Relaxed structures from a DFT study of the aqueous equilibrium [NbO(C2O4)(OH)(H2O)2] ⇌ [NbO(C2O4)(OH)2(H2O)]⁻ + H⁺; ligand, in any protonation state: oxalate

They can include metastable forms and fragments. Learned potentials proposed many of the starting structures.

A dissolved species (2 C, 5 H, 1 Nb and 8 O atoms, singlet), relaxed in B3LYP-D4 in a continuum of water:
16
pbc="F F F"
Nb -0.46 0.196 -0.752
O 0.201 1.911 0.167
C 1.353 1.969 0.778
O 1.805 2.942 1.351
C 2.119 0.611 0.698
O 1.449 -0.278 0.037
O 3.215 0.464 1.212
O -0.969 -0.775 1.333
O -2.312 0.655 -0.561
O -0.114 0.549 -2.398
O -0.58 -1.907 -1.238
H -1.855 -1.131 1.508
H -0.34 -1.367 1.777
H -2.82 1.013 -1.308
H -0.171 -2.253 -2.05
H -0.521 -2.597 -0.553

A dissolved species (2 C, 7 H, 1 Nb and 9 O atoms, singlet), relaxed in B3LYP-D4 in a continuum of water:
19
pbc="F F F"
Nb -0.771 -0.051 -0.117
O 0.629 -1.651 -0.287
C 1.651 -1.586 -1.078
O 2.484 -2.465 -1.246
C 1.722 -0.228 -1.824
O 0.745 0.555 -1.498
O 2.614 0.033 -2.617
O 0.895 0.633 1.441
O -1.046 2.089 -0.762
O -1.941 -0.594 -1.249
O -1.828 0.782 1.318
O -1.267 -1.738 1.297
H 0.72 1.408 1.998
H 1.818 0.71 1.151
H -1.251 2.701 -0.036
H -0.309 2.467 -1.272
H -2.791 0.79 1.204
H -0.575 -2.418 1.384
H -1.5 -1.438 2.192

A dissolved species (2 C, 7 H, 1 Nb and 9 O atoms, singlet), relaxed in B3LYP-D4 in a continuum of water:
19
pbc="F F F"
Nb -0.84 0.018 -0.201
O 0.526 1.625 -0.489
C 1.179 2.165 0.49
O 1.957 3.102 0.399
C 0.862 1.477 1.843
O 0.016 0.511 1.705
O 1.375 1.839 2.892
O -0.65 0.583 -2.366
O -1.356 -1.496 1.382
O -2.3 0.899 0.011
O -1.531 -1.536 -1.185
O 1.219 -1.169 -0.411
H -0.66 -0.15 -3.004
H 0.1 1.163 -2.584
H -0.804 -1.48 2.183
H -1.408 -2.415 1.069
H -0.909 -2.194 -1.534
H 1.995 -0.816 0.055
H 1.228 -2.127 -0.254

A dissolved species (2 C, 7 H, 1 Nb and 9 O atoms, singlet), relaxed in B3LYP-D4 in a continuum of water:
19
pbc="F F F"
Nb -0.396 0.607 0.453
O -0.143 -1.402 1.14
C -0.678 -2.409 0.53
O -0.585 -3.581 0.865
C -1.484 -1.968 -0.719
O -1.451 -0.687 -0.887
O -2.069 -2.77 -1.433
O 1.432 -0.117 -0.937
O -1.102 1.671 -1.382
O -1.728 1.049 1.442
O 0.545 2.338 0.469
O 1.079 0.458 2.137
H 2.302 -0.152 -0.508
H 1.569 0.386 -1.756
H -0.556 2.408 -1.702
H -1.361 1.122 -2.142
H 1.378 2.39 -0.025
H 1.822 1.084 2.119
H 1.426 -0.428 2.338

A dissolved species (2 C, 3 H, 1 Nb and 7 O atoms, singlet), relaxed in B3LYP-D4 in a continuum of water:
13
pbc="F F F"
Nb 0.573 0.571 0.206
O 0.155 -0.947 1.498
C -0.522 -2.003 1.127
O -0.832 -2.936 1.838
C -0.903 -1.929 -0.384
O -0.479 -0.825 -0.932
O -1.521 -2.816 -0.939
O 2.282 0.495 0.16
O -0.021 2.007 1.288
O 0.36 1.597 -1.681
H -0.524 1.718 -2.073
H 0.864 2.418 -1.831
H 0.566 2.65 1.723

A dissolved species (2 C, 7 H, 1 Nb and 9 O atoms, singlet), relaxed in B3LYP-D4 in a continuum of water:
19
pbc="F F F"
Nb 0.803 -1.372 -0.35
O -1.981 3.421 -1.157
C -1.801 2.144 -1.448
O -2.511 1.54 -2.219
C -0.598 1.496 -0.709
O -0.392 0.274 -0.981
O 0.048 2.213 0.066
O 1.876 0.361 0.591
O 1.74 -1.478 -1.797
O 1.926 -2.418 0.828
O -0.667 -2.583 -0.661
O -0.524 -0.951 1.638
H 2.219 0.233 1.49
H 1.699 -2.494 1.769
H 1.341 1.199 0.584
H -0.073 -0.564 2.405
H -1.297 3.705 -0.514
H -1.025 -1.707 1.984
H -0.782 -3.021 -1.52

A dissolved species with 12 outer waters (2 C, 31 H, 1 Nb and 21 O atoms, singlet), relaxed in B3LYP-D4 in a continuum of water:
55
pbc="F F F"
Nb -0.294 0.215 -1.926
O 0.561 -1.72 -2.19
C 1.614 -1.929 -2.9
O 2.154 -3.019 -3.066
C 2.14 -0.631 -3.555
O 1.434 0.389 -3.211
O 3.106 -0.626 -4.307
O 1.247 0.081 -0.103
O 0.532 2.251 -1.876
O -1.359 0.424 -3.259
O -1.366 1.153 -0.485
O -1.581 -1.376 -1.121
H 1.1 -0.701 0.504
H 1.189 0.864 0.468
H 0.35 2.777 -1.056
H 1.509 2.373 -2.071
H -2.311 1.236 -0.686
H -1.161 -2.234 -0.82
H -2.303 -1.191 -0.472
O 3.869 0.289 -1.035
H 2.973 0.126 -0.661
H 4.456 0.344 -0.266
O -0.826 4.042 4.226
H -0.375 3.238 3.862
H -1.635 3.711 4.644
O -3.394 -1.36 0.921
H -2.773 -0.868 1.514
H -4.24 -0.888 0.963
O -0.655 -3.624 -0.064
H -1.484 -4.016 0.298
H -0.216 -4.267 -0.674
O -1.227 5.353 1.831
H -2.175 5.464 1.664
H -1.17 4.937 2.728
O -1.31 -0.003 2.05
H -1.278 0.436 1.165
H -0.646 -0.724 1.98
O 0.644 -1.923 1.526
H 1.291 -2.329 2.121
H 0.234 -2.657 0.995
O 0.497 1.975 2.98
H -0.137 1.24 2.828
H 0.476 2.45 2.117
O -3.132 -4.123 0.991
H -3.305 -3.154 1.054
H -3.17 -4.446 1.904
O -0.042 3.231 0.554
H -0.514 4.03 0.894
H -0.731 2.549 0.37
O 3.146 2.658 -2.209
H 3.52 1.85 -1.776
H 3.425 3.399 -1.651
O 0.719 -5.116 -1.884
H 1.358 -5.751 -1.526
H 1.266 -4.409 -2.3

A dissolved species with 12 outer waters (2 C, 31 H, 1 Nb and 21 O atoms, singlet), relaxed in B3LYP-D4 in a continuum of water:
55
pbc="F F F"
Nb -0.058 -0.639 0.308
O 1.225 -2.341 0.214
C 1.903 -2.635 -0.847
O 2.62 -3.616 -0.989
C 1.707 -1.577 -1.958
O 0.959 -0.612 -1.566
O 2.213 -1.68 -3.073
O 1.941 0.277 0.981
O -0.259 1.329 -0.628
O -1.469 -1.268 -0.531
O -0.868 0.481 1.741
O -0.346 -1.911 2.045
H 1.89 1.075 1.564
H 2.572 0.526 0.249
H -0.21 2.152 -0.065
H 0.375 1.512 -1.384
H -1.24 1.347 1.518
H -0.348 -2.896 1.853
H -1.191 -1.736 2.555
O -1.323 -4.007 -1.11
H -2.198 -4.326 -1.375
H -1.427 -3.036 -1.003
O 0.15 0.942 4.198
H -0.296 0.688 3.349
H -0.536 1.377 4.726
O 0.88 4.698 -1.73
H 0.596 4.391 -0.84
H 0.113 5.171 -2.087
O -2.701 -1.684 3.258
H -3.233 -1.618 2.425
H -2.831 -0.837 3.711
O 0.076 3.582 0.745
H 0.683 3.304 1.477
H -0.689 3.995 1.175
O -1.763 -0.554 -3.287
H -1.664 -0.785 -2.339
H -2.505 0.068 -3.314
O 1.45 2.118 -2.504
H 1.228 3.075 -2.506
H 1.145 1.69 -3.339
O 3.517 1.052 -1.048
H 2.845 1.489 -1.626
H 4.14 1.752 -0.802
O 0.62 0.373 -4.485
H 1.25 -0.3 -4.157
H -0.235 0.093 -4.084
O -3.881 -1.652 0.792
H -4.473 -0.911 0.592
H -3.07 -1.481 0.26
O -0.547 -4.503 1.474
H -0.873 -4.432 0.541
H -1.281 -4.893 1.972
O 1.711 2.471 2.606
H 2.499 2.868 3.006
H 1.206 2.034 3.34

A dissolved species with 12 outer waters (2 C, 29 H, 1 Nb and 20 O atoms, singlet), relaxed in B3LYP-D4 in a continuum of water:
52
pbc="F F F"
Nb 0.439 1.621 -0.472
O 1.114 3.286 0.561
C 2.155 3.241 1.34
O 2.597 4.17 1.994
C 2.807 1.825 1.356
O 2.205 1.001 0.575
O 3.783 1.576 2.057
O -0.407 0.907 1.562
O -1.345 2.248 -0.674
O 1.126 1.93 -2.037
O 0.259 -0.432 -0.901
H -1.363 0.693 1.577
H 0.069 0.252 2.141
H -1.734 2.508 -1.578
H 0.936 -0.768 -1.562
H 0.199 -1.146 -0.16
O -2.369 2.786 -3.007
H -2.869 1.952 -3.187
H -1.59 2.758 -3.612
O -2.625 -1.051 -1.25
H -2.908 -0.468 -0.504
H -1.674 -0.852 -1.343
O 3.523 -1.255 2.445
H 3.388 -1.669 1.561
H 3.765 -0.325 2.261
O 2.231 -1.278 -2.428
H 2.714 -0.52 -2.796
H 2.047 -1.857 -3.185
O 2.861 -2.608 0.073
H 2.84 -2.133 -0.781
H 1.913 -2.674 0.316
O 0.172 -2.319 0.819
H 0.268 -1.943 1.728
H -0.712 -2.759 0.748
O 0 2.699 -4.445
H 0.045 1.968 -5.08
H 0.5 2.384 -3.658
O -3.067 0.739 0.795
H -2.661 1.467 0.269
H -3.895 1.087 1.158
O 0.264 -1.272 5.708
H -0.505 -0.744 5.976
H 0.019 -2.185 5.929
O -2.32 -3.31 0.34
H -2.325 -4.127 -0.182
H -2.518 -2.589 -0.305
O -3.75 0.422 -3.314
H -3.357 -0.164 -2.622
H -3.588 -0.035 -4.153
O 0.856 -0.936 3.035
H 1.835 -1.036 2.922
H 0.652 -1.068 3.99

A dissolved species with 12 outer waters (2 C, 29 H, 1 Nb and 20 O atoms, singlet), relaxed in B3LYP-D4 in a continuum of water:
52
pbc="F F F"
Nb -1.38 0.79 -0.475
O -1.261 2.426 0.803
C -0.157 2.772 1.392
O -0.007 3.733 2.126
C 1.011 1.796 1.063
O 0.667 0.872 0.241
O 2.123 1.945 1.568
O -1.478 -0.473 1.419
O -3.278 0.787 -0.393
O -1.03 1.595 -1.979
O -0.989 -1.082 -1.278
H -2.342 -0.934 1.546
H -0.742 -1.1 1.673
H -3.86 1.24 -1.073
H -0.572 -1.23 -2.192
H -0.976 -1.956 -0.773
O 2.304 -1.428 0.051
H 2.076 -2.06 -0.674
H 1.784 -0.615 -0.11
O 1.937 -1.406 4.201
H 2.614 -1.019 3.589
H 2.409 -2.088 4.703
O 1.498 -3.297 -1.815
H 1.133 -2.734 -2.529
H 0.713 -3.541 -1.286
O 0.712 3.939 -1.616
H 1.55 3.579 -1.291
H 0.139 3.156 -1.718
O -0.788 -3.404 -0.09
H -1.582 -3.95 0.019
H -0.451 -3.213 0.814
O 3.612 -0.344 2.29
H 3.364 -0.905 1.527
H 3.179 0.508 2.072
O 0.192 -1.494 -3.545
H 0.524 -0.589 -3.798
H -0.384 -1.786 -4.268
O -4.814 1.976 -2.202
H -4.325 2.092 -3.032
H -5.041 2.879 -1.925
O -4.092 -1.23 1.359
H -4.053 -0.538 0.663
H -4.294 -2.051 0.885
O 0.494 -2.175 1.99
H 1.201 -1.944 1.337
H 0.91 -2.016 2.871
O 0.953 1.056 -3.861
H 0.251 1.377 -3.251
H 0.77 1.487 -4.709
O 3.087 3.842 3.407
H 2.691 3.216 2.764
H 4.001 3.539 3.51

A dissolved species (2 C, 4 H, 1 Nb and 8 O atoms, charge -1, singlet), relaxed in B3LYP-D4 in a continuum of water:
15
pbc="F F F"
Nb 0.995 0.465 -0.14
O 0.353 -1.025 1.251
C -0.368 -2.028 0.876
O -0.788 -2.926 1.597
C -0.674 -2 -0.652
O -0.152 -0.976 -1.24
O -1.341 -2.877 -1.187
O -1.316 1.189 0.287
O 0.824 1.647 -1.677
O 2.606 -0.116 -0.403
O 1.206 1.695 1.355
H -1.957 0.987 -0.413
H -0.038 2.034 -1.895
H 2.076 1.796 1.771
H -1.427 2.135 0.47

A dissolved species (2 C, 2 H, 1 Nb and 7 O atoms, charge -1, singlet), relaxed in B3LYP-D4 in a continuum of water:
12
pbc="F F F"
Nb -0.132 1.046 -0.196
O -0.095 -0.36 1.389
C 0.411 -1.541 1.239
O 0.491 -2.406 2.099
C 0.932 -1.77 -0.21
O 0.744 -0.734 -0.965
O 1.45 -2.824 -0.551
O 1.099 2.135 0.329
O -0.345 1.516 -2.063
O -1.838 1.645 0.484
H -1.913 2.363 1.134
H -0.804 0.93 -2.688

A dissolved species (2 C, 4 H, 1 Nb and 8 O atoms, charge -1, singlet), relaxed in B3LYP-D4 in a continuum of water:
15
pbc="F F F"
Nb -0.737 -0.061 0.827
O -0.991 0.579 -1.196
C -0.505 -0.099 -2.181
O -0.598 0.184 -3.369
C 0.248 -1.379 -1.706
O 0.24 -1.506 -0.421
O 0.771 -2.147 -2.504
O 1.457 0.973 0.386
O 0.206 -0.854 2.334
O -2.293 -0.788 1.051
O -1.015 1.781 1.392
H 1.747 1.632 1.038
H 2.202 0.358 0.293
H 1.168 -0.751 2.409
H -1.903 2.076 1.646

A dissolved species (2 C, 4 H, 1 Nb and 8 O atoms, charge -1, singlet), relaxed in B3LYP-D4 in a continuum of water:
15
pbc="F F F"
Nb 0.126 0.951 0.37
O 0.04 -0.97 1.337
C -0.816 -1.862 0.974
O -0.947 -2.981 1.457
C -1.726 -1.372 -0.195
O -1.436 -0.173 -0.576
O -2.604 -2.086 -0.664
O 0.082 2.155 -1.163
O 1.363 -0.427 -1.235
O -0.792 1.829 1.544
O 1.955 1.131 1.005
H -0.471 2.951 -1.133
H 0.881 -0.643 -2.05
H 2.214 -0.064 -1.529
H 2.131 1.56 1.857

A dissolved species (2 C, 2 H, 1 Nb and 7 O atoms, charge -1, singlet), relaxed in B3LYP-D4 in a continuum of water:
12
pbc="F F F"
Nb 0.892 0.094 -0.581
O -0.449 -1.333 0.248
C -1.633 -0.992 0.648
O -2.477 -1.74 1.117
C -1.894 0.533 0.469
O -0.871 1.142 -0.039
O -2.956 1.049 0.786
O 0.746 0.083 -2.299
O 2.243 -1.256 -0.26
O 1.877 1.668 -0.044
H 2.407 -1.615 0.627
H 2.115 2.367 -0.673

A dissolved species (2 C, 4 H, 1 Nb and 8 O atoms, charge -1, singlet), relaxed in B3LYP-D4 in a continuum of water:
15
pbc="F F F"
Nb -0.052 -0.381 -0.899
O -1.137 -0.381 1.004
C -0.745 0.378 1.962
O -1.257 0.473 3.075
C 0.51 1.231 1.591
O 0.923 1.013 0.389
O 1.012 2.012 2.392
O -1.031 1.21 -1.4
O 1.042 -0.234 -2.488
O 1.217 -1.587 -0.068
O -1.346 -1.677 -1.414
H 1.969 -1.355 0.496
H -2.081 -2.038 -0.893
H -0.854 2.128 -1.145
H 1.828 -0.792 -2.601

A dissolved species (2 C, 2 H, 1 Nb and 7 O atoms, charge -1, singlet), relaxed in B3LYP-D4 in a continuum of water:
12
pbc="F F F"
Nb -0.169 0.64 -0.779
O -0.786 -1.208 0.092
C -0.147 -1.735 1.084
O -0.399 -2.807 1.617
C 1.032 -0.837 1.564
O 1.754 -1.164 2.495
O 1.129 0.248 0.867
O 0.77 0.144 -2.135
O 0.195 2.509 -0.449
O -2.003 0.816 -1.363
H 0.965 2.974 -0.813
H -2.342 0.42 -2.181

A dissolved species with 12 outer waters (2 C, 28 H, 1 Nb and 20 O atoms, charge -1, singlet), relaxed in B3LYP-D4 in a continuum of water:
51
pbc="F F F"
Nb 0.865 -0.504 -0.26
O 1.055 -2.251 0.959
C 0.34 -3.291 0.721
O 0.254 -4.285 1.438
C -0.454 -3.182 -0.616
O -0.283 -2.051 -1.204
O -1.15 -4.111 -1.017
O -1.175 -0.532 0.908
O 0.024 0.875 -1.363
O 2.321 -0.724 -1.189
O 1.48 0.54 1.265
H -1.997 -0.337 0.386
H -0.751 1.4 -1.039
H 2.427 0.869 1.279
H -1.294 -0.102 1.791
O -3.356 0.2 -0.507
H -3.283 -0.12 -1.437
H -3.01 1.117 -0.525
O -0.204 2.672 1.802
H 0.29 3.466 2.054
H 0.472 1.98 1.599
O 3.996 1.437 1.234
H 4.054 2.332 1.602
H 4.107 1.548 0.254
O 1.725 3.003 -1.919
H 1.111 2.254 -1.733
H 1.579 3.624 -1.19
O 1.041 -0.508 3.789
H 1.275 -0.162 2.894
H 1.667 -0.089 4.399
O 4.025 1.493 -1.496
H 3.568 0.626 -1.507
H 3.289 2.124 -1.679
O -3.109 -0.739 -3.108
H -2.256 -0.38 -3.468
H -3.801 -0.407 -3.7
O -0.707 0.244 -3.915
H -0.359 0.47 -3.017
H -0.139 -0.475 -4.23
O -1.878 2.563 -0.349
H -1.914 3.4 -0.836
H -1.319 2.732 0.45
O -1.437 0.695 3.356
H -0.62 0.274 3.707
H -1.115 1.545 2.989
O 0.965 -3.327 4.087
H 1.008 -2.357 3.941
H 0.771 -3.7 3.204
O -2.874 -3.542 -3.188
H -2.971 -2.565 -3.169
H -2.256 -3.739 -2.453

A dissolved species with 12 outer waters (2 C, 28 H, 1 Nb and 20 O atoms, charge -1, singlet), relaxed in B3LYP-D4 in a continuum of water:
51
pbc="F F F"
Nb -0.162 0.484 -0.376
O -0.53 -1.021 1.154
C -1.041 -2.157 0.836
O -1.239 -3.096 1.602
C -1.39 -2.253 -0.683
O -1.07 -1.187 -1.332
O -1.905 -3.258 -1.16
O -2.495 0.866 -0.042
O -0.422 1.619 -1.926
O 1.504 0.012 -0.634
O 0 1.746 1.073
H -2.905 1.171 -0.891
H 0.388 1.956 -2.385
H 0.875 1.899 1.519
H -2.645 1.588 0.619
O -4.664 -3.417 -0.208
H -3.898 -3.36 -0.808
H -4.329 -4.008 0.506
O -3.334 -4.93 1.705
H -2.558 -4.328 1.661
H -3.66 -4.85 2.614
O -2.378 2.72 1.946
H -1.425 2.524 1.768
H -2.502 3.644 1.682
O 5.494 0.288 0.105
H 4.826 -0.403 0.346
H 6.002 -0.099 -0.624
O 1.847 -0.669 2.847
H 1.002 -0.812 2.379
H 2.057 0.275 2.689
O -3.071 1.693 -2.577
H -3.425 2.59 -2.665
H -2.091 1.801 -2.55
O 2.461 -0.316 -3.311
H 2.374 0.647 -3.452
H 2.152 -0.411 -2.389
O 3.402 2.012 -0.477
H 4.254 1.521 -0.398
H 2.739 1.29 -0.556
O -4.275 -0.991 1.2
H -4.403 -1.804 0.664
H -3.631 -0.445 0.705
O 3.452 -1.48 0.677
H 3.029 -1.307 1.548
H 2.809 -1.065 0.063
O 2.464 2.023 2.122
H 2.935 2.149 1.262
H 2.667 2.8 2.664
O 2.002 2.487 -2.935
H 2.106 3.324 -3.414
H 2.606 2.539 -2.164
